Relaxed structures from a DFT study of HBr adsorbed on fluorinated monoclinic HfO2(001), with 7.6 bridging F per nm²

They can include metastable forms and reference structures, such as a clean host or a free molecule. Learned potentials proposed many of the starting structures, and made any amorphous part.

A slab (BrF16HHf32O56), relaxed in r2SCAN+rVV10 with the first 28 atoms held:
106
Lattice="10.179 0 0 0 10.3684 0 0 0 27" pbc="T T F"
F 4.031 1.17 5
F 9.121 1.17 5
F 4.032 6.354 5
F 9.121 6.354 5
O 4.256 3.743 5.235
O 9.346 3.743 5.235
O 4.256 8.927 5.235
O 9.346 8.927 5.235
F 1.398 0.967 5.609
F 6.487 0.967 5.609
F 1.398 6.151 5.609
F 6.488 6.151 5.609
Hf 3.034 4.912 6.149
Hf 8.123 4.912 6.149
Hf 3.034 10.096 6.149
Hf 8.123 10.096 6.149
Hf 0.001 2.387 6.374
Hf 5.09 2.387 6.374
Hf 0.001 7.572 6.374
Hf 5.09 7.572 6.374
O 1.676 3.53 6.748
O 6.765 3.53 6.748
O 1.676 8.714 6.748
O 6.765 8.714 6.748
O 3.606 1.24 7.465
O 8.695 1.24 7.466
O 3.606 6.424 7.466
O 8.695 6.424 7.465
O 4.041 3.89 7.772
O 9.123 3.888 7.775
O 4.038 9.072 7.765
O 9.127 9.072 7.765
O 0.854 1.597 8.261
O 5.941 1.601 8.261
O 0.852 6.78 8.261
O 5.942 6.781 8.27
Hf 2.462 2.774 8.663
Hf 7.543 2.781 8.674
Hf 2.461 7.955 8.66
Hf 7.551 7.96 8.663
Hf 4.708 0.224 9.104
Hf 9.79 0.23 9.11
Hf 4.723 5.403 9.127
Hf 9.796 5.41 9.111
O 1.275 4.224 9.442
O 1.261 9.395 9.447
O 6.357 9.402 9.443
O 6.369 4.22 9.474
O 3.139 1.319 10.048
O 8.225 1.33 10.056
O 3.139 6.509 10.068
O 8.228 6.506 10.059
O 3.619 3.841 10.345
O 3.609 9.03 10.329
O 8.699 9.026 10.332
O 8.715 3.856 10.366
O 0.387 0.95 10.945
O 5.493 0.956 10.939
O 0.399 6.133 10.947
O 5.476 6.122 10.98
Hf 2.044 4.939 11.28
Hf 7.171 4.96 11.344
Hf 2.046 10.142 11.264
Hf 7.144 10.129 11.278
Hf 4.322 2.397 11.729
Hf 9.384 2.415 11.747
Hf 4.273 7.582 11.725
Hf 9.348 7.557 11.731
O 0.875 3.51 12.093
O 5.935 3.564 12.141
O 0.802 8.756 12.134
O 5.879 8.758 12.107
O 2.737 1.279 12.625
O 7.801 1.296 12.638
O 7.778 6.511 12.647
O 2.676 6.46 12.684
O 3.195 3.93 12.92
O 3.132 9.119 12.896
O 8.235 9.133 12.897
O 8.29 3.963 12.988
O 10.177 1.608 13.64
O 10.132 6.845 13.622
O 5.076 1.659 13.656
O 4.985 6.87 13.659
Hf 1.597 7.997 13.943
Hf 1.678 2.72 13.997
Hf 6.8 2.771 14.017
Hf 6.729 7.951 13.987
Hf 3.737 0.25 14.242
Hf 3.759 5.381 14.225
Hf 8.796 0.248 14.25
Hf 8.828 5.5 14.519
F 0.32 4.103 14.672
F 5.38 4.225 14.744
F 0.296 9.417 14.747
F 5.375 9.411 14.77
O 2.509 1.386 15.18
O 7.572 1.389 15.18
O 2.442 6.533 15.245
O 7.328 6.535 15.151
F 2.743 9.091 15.335
F 2.763 3.983 15.389
F 7.857 9.107 15.355
F 7.802 3.933 15.45
H 1.796 6.221 15.935
Br 9.989 6.217 16.804

A slab (BrF16HHf32O56), relaxed in r2SCAN+rVV10 with the first 28 atoms held:
106
Lattice="10.179 0 0 0 10.3684 0 0 0 27" pbc="T T F"
F 4.031 1.17 5
F 9.121 1.17 5
F 4.032 6.354 5
F 9.121 6.354 5
O 4.256 3.743 5.235
O 9.346 3.743 5.235
O 4.256 8.927 5.235
O 9.346 8.927 5.235
F 1.398 0.967 5.609
F 6.487 0.967 5.609
F 1.398 6.151 5.609
F 6.488 6.151 5.609
Hf 3.034 4.912 6.149
Hf 8.123 4.912 6.149
Hf 3.034 10.096 6.149
Hf 8.123 10.096 6.149
Hf 0.001 2.387 6.374
Hf 5.09 2.387 6.374
Hf 0.001 7.572 6.374
Hf 5.09 7.572 6.374
O 1.676 3.53 6.748
O 6.765 3.53 6.748
O 1.676 8.714 6.748
O 6.765 8.714 6.748
O 3.606 1.24 7.465
O 8.695 1.24 7.466
O 3.606 6.424 7.466
O 8.695 6.424 7.465
O 4.037 3.889 7.77
O 9.127 3.888 7.77
O 4.039 9.073 7.771
O 9.125 9.073 7.773
O 0.853 1.596 8.262
O 5.944 1.597 8.264
O 0.854 6.78 8.262
O 5.942 6.783 8.263
Hf 2.459 2.773 8.663
Hf 7.55 2.775 8.666
Hf 2.461 7.957 8.665
Hf 7.546 7.96 8.668
Hf 4.713 0.224 9.116
Hf 9.797 0.227 9.113
Hf 4.706 5.412 9.113
Hf 9.796 5.411 9.112
O 6.358 4.218 9.45
O 1.271 9.402 9.447
O 1.266 4.213 9.453
O 6.363 9.401 9.461
O 3.143 1.325 10.055
O 8.229 1.325 10.059
O 3.139 6.51 10.055
O 8.229 6.511 10.056
O 3.612 3.849 10.343
O 8.705 3.846 10.344
O 3.621 9.03 10.346
O 8.708 9.034 10.358
O 0.398 0.951 10.95
O 5.489 6.141 10.95
O 5.487 0.95 10.958
O 0.393 6.137 10.951
Hf 2.046 4.943 11.288
Hf 7.143 4.948 11.284
Hf 2.051 10.124 11.285
Hf 7.15 10.136 11.307
Hf 4.284 2.398 11.728
Hf 9.383 2.394 11.738
Hf 4.303 7.587 11.737
Hf 9.385 7.587 11.74
O 0.817 3.567 12.134
O 5.901 3.57 12.116
O 0.837 8.73 12.115
O 5.925 8.746 12.137
O 2.7 1.279 12.638
O 2.722 6.463 12.637
O 7.801 6.477 12.642
O 7.801 1.296 12.653
O 3.154 3.928 12.929
O 8.241 3.943 12.921
O 3.167 9.114 12.925
O 8.264 9.138 12.96
O 5.045 1.669 13.644
O 10.145 1.66 13.649
O 5.071 6.844 13.666
O 10.165 6.824 13.655
Hf 1.66 2.77 14.023
Hf 6.735 2.782 13.995
Hf 1.674 7.947 14.009
Hf 6.766 7.962 14.027
Hf 3.718 0.263 14.254
Hf 8.805 0.285 14.331
Hf 3.718 5.448 14.258
Hf 8.807 5.446 14.257
F 0.287 9.362 14.726
F 0.281 4.219 14.773
F 5.377 4.228 14.772
F 5.373 9.41 14.768
O 2.498 1.425 15.185
O 7.459 1.403 15.176
O 2.496 6.609 15.184
O 7.58 6.601 15.186
F 2.734 3.989 15.396
F 7.844 3.961 15.395
F 2.729 9.177 15.393
F 7.821 9.164 15.428
Br 9.985 1.19 16.976
H 8.67 1.743 17.084

A slab (BrF16HHf32O56), relaxed in r2SCAN+rVV10 with the first 28 atoms held:
106
Lattice="10.179 0 0 0 10.3684 0 0 0 27" pbc="T T F"
F 4.031 1.17 5
F 9.121 1.17 5
F 4.032 6.354 5
F 9.121 6.354 5
O 4.256 3.743 5.235
O 9.346 3.743 5.235
O 4.256 8.927 5.235
O 9.346 8.927 5.235
F 1.398 0.967 5.609
F 6.487 0.967 5.609
F 1.398 6.151 5.609
F 6.488 6.151 5.609
Hf 3.034 4.912 6.149
Hf 8.123 4.912 6.149
Hf 3.034 10.096 6.149
Hf 8.123 10.096 6.149
Hf 0.001 2.387 6.374
Hf 5.09 2.387 6.374
Hf 0.001 7.572 6.374
Hf 5.09 7.572 6.374
O 1.676 3.53 6.748
O 6.765 3.53 6.748
O 1.676 8.714 6.748
O 6.765 8.714 6.748
O 3.606 1.24 7.465
O 8.695 1.24 7.466
O 3.606 6.424 7.466
O 8.695 6.424 7.465
O 4.038 3.886 7.765
O 9.126 3.889 7.768
O 4.033 9.073 7.776
O 9.132 9.073 7.768
O 0.859 1.594 8.263
O 5.939 1.596 8.263
O 0.851 6.785 8.261
O 5.946 6.779 8.259
Hf 2.464 2.775 8.667
Hf 7.548 2.772 8.657
Hf 2.452 7.966 8.67
Hf 7.553 7.957 8.662
Hf 4.705 0.226 9.118
Hf 9.814 0.221 9.119
Hf 4.709 5.409 9.106
Hf 9.789 5.414 9.109
O 1.265 4.218 9.441
O 6.353 4.21 9.448
O 6.36 9.405 9.436
O 1.281 9.404 9.478
O 3.132 1.324 10.089
O 8.236 1.325 10.053
O 3.137 6.511 10.051
O 8.227 6.51 10.054
O 3.615 3.839 10.33
O 8.693 3.851 10.338
O 8.715 9.029 10.337
O 3.618 9.039 10.367
O 5.487 0.945 10.946
O 5.475 6.129 10.946
O 0.407 6.15 10.933
O 0.403 0.955 10.962
Hf 7.12 4.932 11.289
Hf 2.066 4.969 11.253
Hf 2.073 10.143 11.342
Hf 7.14 10.113 11.277
Hf 9.341 2.385 11.71
Hf 4.296 7.594 11.742
Hf 9.398 7.584 11.732
Hf 4.289 2.377 11.751
O 0.784 3.6 12.103
O 5.89 3.559 12.136
O 0.849 8.742 12.137
O 5.944 8.707 12.092
O 7.778 1.262 12.629
O 7.817 6.449 12.628
O 2.714 6.481 12.635
O 2.682 1.311 12.747
O 8.226 3.907 12.931
O 3.139 3.959 12.881
O 8.268 9.1 12.905
O 3.206 9.143 12.983
O 5.056 1.627 13.62
O 10.135 1.669 13.598
O 5.088 6.795 13.638
O 10.164 6.835 13.654
Hf 1.598 2.838 13.889
Hf 6.782 7.925 13.988
Hf 1.687 7.953 14.02
Hf 6.741 2.754 14.053
Hf 8.82 0.252 14.238
Hf 3.726 5.437 14.247
Hf 8.801 5.442 14.25
Hf 3.796 0.273 14.459
F 5.367 9.294 14.661
F 0.277 4.227 14.757
F 5.35 4.197 14.773
F 0.28 9.4 14.751
O 2.171 1.37 15.244
O 7.659 1.45 15.173
O 2.495 6.573 15.177
O 7.598 6.608 15.182
F 2.728 3.886 15.323
F 7.808 4.005 15.396
F 2.685 9.148 15.432
F 7.8 9.183 15.356
H 2.408 1.59 16.16
Br 4.72 1.038 16.788

A slab (BrF16HHf32O56), relaxed in r2SCAN+rVV10 with the first 28 atoms held:
106
Lattice="10.179 0 0 0 10.3684 0 0 0 27" pbc="T T F"
F 4.031 1.17 5
F 9.121 1.17 5
F 4.032 6.354 5
F 9.121 6.354 5
O 4.256 3.743 5.235
O 9.346 3.743 5.235
O 4.256 8.927 5.235
O 9.346 8.927 5.235
F 1.398 0.967 5.609
F 6.487 0.967 5.609
F 1.398 6.151 5.609
F 6.488 6.151 5.609
Hf 3.034 4.912 6.149
Hf 8.123 4.912 6.149
Hf 3.034 10.096 6.149
Hf 8.123 10.096 6.149
Hf 0.001 2.387 6.374
Hf 5.09 2.387 6.374
Hf 0.001 7.572 6.374
Hf 5.09 7.572 6.374
O 1.676 3.53 6.748
O 6.765 3.53 6.748
O 1.676 8.714 6.748
O 6.765 8.714 6.748
O 3.606 1.24 7.465
O 8.695 1.24 7.466
O 3.606 6.424 7.466
O 8.695 6.424 7.465
O 4.033 3.889 7.776
O 9.132 3.889 7.769
O 4.038 9.071 7.765
O 9.126 9.073 7.767
O 0.851 1.6 8.26
O 5.946 1.595 8.259
O 0.859 6.778 8.263
O 5.939 6.78 8.263
Hf 2.452 2.782 8.67
Hf 7.553 2.773 8.662
Hf 2.464 7.959 8.668
Hf 7.548 7.955 8.658
Hf 4.709 0.225 9.106
Hf 9.789 0.23 9.109
Hf 4.705 5.41 9.118
Hf 9.814 5.405 9.118
O 6.36 4.221 9.436
O 1.265 9.402 9.441
O 6.353 9.394 9.448
O 1.281 4.22 9.478
O 3.137 1.327 10.05
O 8.227 1.325 10.054
O 3.132 6.508 10.089
O 8.236 6.509 10.052
O 8.715 3.845 10.337
O 3.615 9.024 10.33
O 8.693 9.035 10.338
O 3.618 3.854 10.367
O 5.475 0.945 10.946
O 0.407 0.966 10.933
O 5.487 6.13 10.946
O 0.403 6.139 10.962
Hf 7.141 4.929 11.277
Hf 2.073 4.959 11.342
Hf 7.12 10.117 11.289
Hf 2.067 10.153 11.253
Hf 4.296 2.41 11.742
Hf 9.398 2.4 11.732
Hf 9.341 7.569 11.71
Hf 4.289 7.561 11.751
O 5.944 3.524 12.092
O 0.849 3.558 12.137
O 5.89 8.744 12.136
O 0.784 8.784 12.102
O 2.714 1.297 12.635
O 7.817 1.265 12.628
O 7.779 6.446 12.629
O 2.683 6.495 12.748
O 8.268 3.915 12.905
O 3.139 9.143 12.881
O 8.226 9.091 12.932
O 3.207 3.959 12.983
O 5.088 1.61 13.637
O 5.057 6.81 13.619
O 10.135 6.854 13.598
O 10.164 1.651 13.654
Hf 1.598 8.022 13.89
Hf 6.782 2.741 13.989
Hf 1.688 2.769 14.02
Hf 6.741 7.938 14.053
Hf 3.726 0.253 14.247
Hf 8.801 0.258 14.25
Hf 8.82 5.436 14.237
Hf 3.797 5.458 14.459
F 5.367 4.109 14.662
F 0.281 4.216 14.752
F 0.277 9.412 14.757
F 5.351 9.382 14.773
O 2.495 1.39 15.177
O 7.598 1.424 15.182
O 2.171 6.555 15.245
O 7.66 6.634 15.173
F 2.728 9.071 15.324
F 2.685 3.965 15.432
F 7.8 4 15.356
F 7.808 9.19 15.396
H 2.409 6.776 16.16
Br 4.722 6.226 16.786

A slab (BrF16HHf32O56), relaxed in r2SCAN+rVV10 with the first 28 atoms held:
106
Lattice="10.179 0 0 0 10.3684 0 0 0 27" pbc="T T F"
F 4.031 1.17 5
F 9.121 1.17 5
F 4.032 6.354 5
F 9.121 6.354 5
O 4.256 3.743 5.235
O 9.346 3.743 5.235
O 4.256 8.927 5.235
O 9.346 8.927 5.235
F 1.398 0.967 5.609
F 6.487 0.967 5.609
F 1.398 6.151 5.609
F 6.488 6.151 5.609
Hf 3.034 4.912 6.149
Hf 8.123 4.912 6.149
Hf 3.034 10.096 6.149
Hf 8.123 10.096 6.149
Hf 0.001 2.387 6.374
Hf 5.09 2.387 6.374
Hf 0.001 7.572 6.374
Hf 5.09 7.572 6.374
O 1.676 3.53 6.748
O 6.765 3.53 6.748
O 1.676 8.714 6.748
O 6.765 8.714 6.748
O 3.606 1.24 7.465
O 8.695 1.24 7.466
O 3.606 6.424 7.466
O 8.695 6.424 7.465
O 4.037 3.888 7.77
O 9.126 3.889 7.77
O 4.035 9.073 7.773
O 9.128 9.073 7.77
O 0.854 1.597 8.264
O 5.942 1.596 8.262
O 0.852 6.783 8.263
O 5.944 6.78 8.262
Hf 2.461 2.775 8.666
Hf 7.549 2.773 8.663
Hf 2.457 7.96 8.668
Hf 7.55 7.957 8.665
Hf 4.707 0.227 9.113
Hf 9.803 0.224 9.116
Hf 4.706 5.411 9.112
Hf 9.795 5.412 9.112
O 1.268 4.218 9.449
O 6.36 9.402 9.447
O 6.355 4.213 9.453
O 1.273 9.401 9.461
O 3.14 1.325 10.059
O 8.232 1.325 10.055
O 3.139 6.511 10.056
O 8.229 6.51 10.055
O 3.615 3.846 10.344
O 8.701 3.849 10.343
O 8.711 9.03 10.346
O 3.618 9.034 10.358
O 5.488 0.951 10.95
O 0.399 6.141 10.949
O 0.397 0.951 10.957
O 5.483 6.137 10.951
Hf 2.053 4.948 11.284
Hf 7.136 4.943 11.288
Hf 2.061 10.136 11.306
Hf 7.14 10.124 11.285
Hf 4.293 2.394 11.738
Hf 9.373 2.398 11.728
Hf 4.296 7.588 11.739
Hf 9.393 7.587 11.736
O 0.812 3.57 12.116
O 5.907 3.567 12.134
O 0.836 8.747 12.136
O 5.926 8.731 12.115
O 7.789 1.279 12.638
O 2.712 6.477 12.642
O 7.811 6.464 12.637
O 2.712 1.297 12.652
O 3.152 3.944 12.921
O 8.244 3.928 12.929
O 8.257 9.114 12.925
O 3.175 9.138 12.959
O 5.055 1.66 13.648
O 10.135 1.669 13.644
O 5.075 6.824 13.655
O 10.161 6.844 13.666
Hf 1.645 2.782 13.995
Hf 6.749 2.771 14.023
Hf 6.763 7.948 14.009
Hf 1.676 7.962 14.027
Hf 3.716 0.285 14.33
Hf 8.807 0.263 14.253
Hf 3.717 5.446 14.257
Hf 8.807 5.448 14.258
F 5.376 9.362 14.726
F 0.288 4.228 14.772
F 5.371 4.219 14.773
F 0.284 9.41 14.768
O 2.369 1.403 15.175
O 7.589 1.425 15.184
O 2.49 6.6 15.186
O 7.586 6.609 15.184
F 2.755 3.96 15.395
F 7.824 3.99 15.396
F 2.732 9.164 15.428
F 7.818 9.177 15.392
Br 4.896 1.196 16.975
H 3.587 1.763 17.081
